Relaxed structures: RhSb on amorphous SiO2

The learned potential PET-MAD made the oxide and the electrode by melting and quenching. DFT then relaxed the atoms toward forces of 0.1 eV/Å.

A periodic stack of oxide and electrode (O68Rh29Sb28Si34), relaxed in r2SCAN:
159
Lattice="10.5 0 0 0 10.5 0 0 0 26.9262" pbc="T T T"
O 7.045 8.035 0.106
O 5.434 5.917 0.377
Si 3.649 9.037 0.463
Si 5.304 4.357 0.779
O 6.82 3.792 0.888
O 9.496 4.48 0.862
Si 0.377 5.354 0.965
O 7.343 0.011 1.116
Si 6.019 7.257 1.074
O 1.702 4.479 1.288
O 4.782 8.265 1.322
O 2.915 10.068 1.451
Si 8.257 3.767 1.655
O 2.607 2.146 1.936
O 8.655 2.219 1.864
O 4.324 4.223 2.073
Si 2.773 3.722 2.235
O 0.134 6.409 2.166
Si 8.102 0.771 2.323
O 6.849 6.835 2.399
Si 2.676 0.67 2.59
O 9.322 10.313 2.74
O 7.97 4.509 3.075
O 1.312 0.301 3.345
O 7.104 0.995 3.575
Si 7.511 5.973 3.604
O 3.856 0.713 3.699
Si 10.441 6.872 3.701
O 2.439 4.054 3.777
O 0.306 8.426 3.806
Si 0.004 9.991 3.785
O 8.884 6.66 4.151
O 4.915 8.093 4.311
O 1.03 6.123 4.64
O 6.338 5.836 4.735
O 0.142 2.485 4.842
Si 2.235 5.108 4.983
Si 6.855 0.934 5.172
Si 5.034 6.696 5.198
Si 3.976 0.986 5.291
O 3.66 5.843 5.278
O 10.036 10.443 5.272
O 5.444 1.691 5.518
O 6.629 9.864 5.593
Si 5.256 8.989 5.669
Si 9.77 1.447 5.812
O 2.698 1.797 5.834
O 8.152 1.6 5.925
Si 1.314 2.63 6.034
O 4.062 10.027 6.026
O 1.742 4.181 6.235
O 5.332 7.602 6.57
O 0.267 1.849 7.085
Sb 2.704 2.816 9.334
Sb 3.485 9.325 9.578
Sb 9.855 9.506 9.819
Sb 1.581 5.901 9.915
Sb 5.201 6.628 10.026
Sb 5.665 2.983 10.238
Sb 9.099 3.158 10.196
Sb 8.473 6.25 10.285
Rh 3.947 1.007 10.814
Rh 3.74 4.683 10.945
Rh 0.979 3.559 11.145
Rh 1.537 9.655 11.162
Rh 0.047 7.377 11.407
Rh 9.898 1.019 11.489
Rh 3.135 7.476 11.453
Rh 6.509 5.082 11.83
Rh 8.194 8.939 11.757
Sb 6.103 10.458 11.852
Rh 7.489 2.35 12.129
Sb 1.862 1.47 12.218
Rh 9.25 4.827 12.429
Rh 5.678 7.735 12.402
Rh 1.674 5.503 12.693
Rh 4.811 3.056 12.982
Rh 3.813 9.738 12.969
Sb 4.34 5.632 13.387
Sb 7.876 6.946 13.469
Sb 8.559 0.326 13.588
Sb 1.2 9.131 13.675
Rh 10.439 6.935 13.966
Sb 7.024 3.419 14.405
Sb 0.346 3.845 14.404
Rh 0.467 0.934 14.465
Rh 6.064 0.855 14.532
Rh 2.734 7.371 14.558
Sb 3.491 1.769 14.802
Rh 2.831 4.254 14.938
Sb 5.064 8.638 14.952
Rh 8.654 5.195 15.316
Rh 2.765 10.104 15.912
Rh 9.223 2.44 15.966
Rh 8.734 10.154 16.085
Rh 5.097 3.232 16.332
Rh 0.913 5.74 16.326
Rh 4.595 6.119 16.274
Rh 7.109 7.582 16.26
Sb 9.69 7.719 16.299
Sb 0.434 0.624 17.038
Sb 6.989 1.537 17.105
Rh 5.505 9.857 17.109
Sb 2.493 7.758 17.17
Sb 6.804 5.126 17.29
Sb 2.971 4.521 17.541
Sb 9.762 4.285 17.634
Sb 3.856 1.151 17.835
Sb 7.744 9.145 18.344
Sb 5.178 7.568 18.485
O 0.229 8.354 19.767
O 1.05 2.942 20.399
O 0.565 5.727 20.629
O 1.808 0.211 20.687
Si 0.746 9.46 20.901
Si 0.055 7.218 20.995
Si 1.714 1.747 21.328
Si 0.454 4.221 21.257
O 9.881 10.156 21.435
O 9.41 3.889 21.518
O 9.048 7.115 21.613
O 3.059 2.483 21.912
O 1.023 8.19 21.956
O 6.85 3.69 22.156
O 3.897 7.787 22.265
O 6.698 8.274 22.38
O 8.526 1.542 22.469
Si 8.36 3.128 22.463
O 0.706 1.551 22.6
Si 9.852 0.663 22.694
O 1.298 4.269 22.651
O 3.719 5.161 22.664
Si 7.992 7.379 22.826
Si 2.836 3.802 22.89
Si 5.231 8.334 23.081
O 7.314 6.032 23.375
Si 3.655 6.605 23.422
Si 6.953 4.502 23.603
O 4.993 9.827 23.637
O 8.354 3.724 24.006
O 8.77 8.067 24.056
O 9.87 10.441 24.111
O 4.996 7.155 24.237
O 3.187 3.317 24.387
O 5.702 4.195 24.539
O 2.417 6.591 24.467
O 5.112 1.601 24.889
Si 9.735 9.047 24.901
Si 5.271 0.015 25.072
Si 4.627 3.112 25.092
O 0.673 8.386 25.12
O 6.788 10.186 25.51
Si 1.619 7.242 25.735
O 4.266 9.917 26.179
O 9.118 9.398 26.354
O 0.706 6.137 26.505
O 4.481 3.47 26.642
O 2.633 7.931 26.79
Si 7.568 9.539 26.769

A periodic stack of oxide and electrode (O68Rh29Sb28Si34), relaxed in r2SCAN:
159
Lattice="10.5 0 0 0 10.5 0 0 0 27.8237" pbc="T T T"
O 5.374 1.809 0.166
Si 9.71 7.836 0.937
O 8.302 8.635 0.904
Si 6.814 9.192 1.106
O 3.304 0.558 1.157
O 0.19 8.94 1.551
Si 5.933 1.631 1.667
O 6.693 0.208 1.762
O 9.969 6.484 1.826
O 6.205 8.064 2.07
O 6.566 3.055 2.228
O 1.137 0.628 2.342
O 2.107 6.314 2.414
O 4.295 4.687 2.492
Si 2.722 0.972 2.655
O 4.622 1.912 2.722
Si 0.16 9.964 2.783
Si 0.573 5.923 2.894
Si 5.184 3.463 3.072
O 0.521 4.314 3.088
Si 3.459 5.905 3.226
O 9.2 0.062 3.265
O 2.299 2.407 3.385
O 4.481 7.099 3.58
Si 5.993 7.67 3.597
O 3.279 10.353 3.727
Si 0.954 3.067 4.047
O 0.741 9.205 4.088
O 10.073 2.255 4.321
O 0.213 6.545 4.34
O 7.018 6.591 4.305
O 6.226 9.026 4.466
Si 9.11 0.981 4.629
O 5.386 3.732 4.625
O 2.916 5.446 4.653
O 7.56 1.394 5.022
Si 3.556 10.335 5.328
O 4.679 1.04 5.479
O 1.499 3.468 5.539
Si 0.641 9.615 5.648
O 9.858 0.12 5.816
Si 7.356 6.423 5.915
Si 0.054 6.676 5.936
Si 6.226 1.271 6.021
Si 2.384 4.745 5.986
O 2.064 10.348 6.034
Si 5.944 9.03 6.08
O 4.304 9.067 6.075
Si 5.376 4.011 6.229
O 8.961 6.299 6.231
O 0.343 8.21 6.422
O 6.473 5.18 6.481
O 1.241 5.752 6.646
O 3.825 4.339 6.722
O 6.718 7.738 6.66
O 6.519 10.368 6.803
O 6.032 2.651 6.867
Sb 2.498 7.595 9.211
Sb 5.389 6.811 9.507
Sb 2.624 0.099 10.15
Sb 2.117 3.351 10.171
Sb 9.237 8.586 10.474
Sb 5.795 0.4 10.666
Rh 3.248 5.626 10.719
Sb 5.316 3.894 10.947
Rh 6.714 8.509 11.04
Rh 0.182 0.056 11.182
Sb 8.706 1.719 11.157
Sb 10.477 5.186 11.226
Rh 3.976 8.369 11.282
Rh 1.026 7.572 11.44
Rh 3.823 1.933 11.838
Rh 5.614 6.296 12.136
Rh 1.883 4.073 12.742
Rh 2.36 10.013 12.656
Rh 8.364 9.967 12.746
Rh 6.631 2.202 12.812
Rh 9.403 3.5 13.02
Sb 3.131 6.528 13.106
Rh 5.152 10.178 13.076
Sb 1.09 1.669 13.164
Sb 7.229 4.783 13.399
Sb 0.077 8.803 13.576
Sb 6.71 8.203 13.66
Rh 4.666 4.258 13.831
Sb 4.435 1.776 14.543
Sb 8.367 1.281 14.593
Sb 0.368 4.975 14.676
Sb 3.447 9.172 14.837
Rh 1.218 10.445 15.318
Rh 1.822 2.798 15.395
Rh 2.741 5.467 15.497
Rh 8.519 5.527 15.503
Rh 8.945 9.352 15.643
Rh 6.834 3.158 15.735
Rh 6.318 0.096 15.781
Rh 0.899 7.607 15.841
Sb 5.392 5.556 16.041
Rh 9.715 2.759 16.171
Rh 6.79 7.724 16.181
Rh 4.097 3.371 16.702
Rh 3.778 0.471 16.874
Rh 3.789 7.758 16.899
Rh 0.375 5.209 17.211
Sb 9.266 7.398 17.402
Rh 1.193 1.383 17.518
Sb 9.214 0.537 17.639
Sb 1.752 9.309 17.739
Sb 6.034 1.785 17.85
Sb 8.275 4.254 17.788
Sb 5.623 9.209 18.007
Sb 2.796 5.499 18.132
Sb 3.178 2.321 18.931
Sb 0.251 3.292 19.045
O 9.627 9.104 20.414
O 2.012 8.272 21.003
O 7.572 7.559 21.221
Si 0.569 8.981 21.276
O 0.96 0.039 21.479
O 4.816 8.071 21.492
O 3.234 6.059 21.691
Si 8.756 8.569 21.725
O 5.804 5.644 21.911
Si 3.25 7.668 21.87
Si 6.162 7.24 21.99
O 1.569 2.395 22.399
O 10.217 8.164 22.456
O 3.845 3.742 22.61
Si 4.36 5.265 22.566
Si 1.076 0.914 22.806
O 8.019 9.511 22.853
Si 2.414 3.426 23.318
O 6.434 7.622 23.547
O 3.02 7.982 23.458
O 1.55 4.77 23.663
O 10.242 0.846 23.788
O 1.996 0.161 23.959
O 4.397 5.867 24.085
Si 7.32 8.829 24.174
O 2.713 2.716 24.732
Si 3.584 7.124 24.735
Si 0.697 0.194 24.987
O 10.441 6.449 24.977
O 6.313 9.783 25.018
Si 1.205 5.437 25.121
O 8.449 8.204 25.155
O 0.317 9.222 25.508
O 2.408 6.423 25.604
Si 9.941 7.844 25.67
O 4.419 8.084 25.725
O 0.884 1.352 26.123
Si 1.839 2.691 26.093
O 1.064 4.142 26.145
Si 5.198 9.433 26.167
O 4.12 0.128 26.444
O 10.005 7.466 27.234
O 2.927 2.468 27.26
O 6.004 9.182 27.544
Si 3.892 1.221 27.633
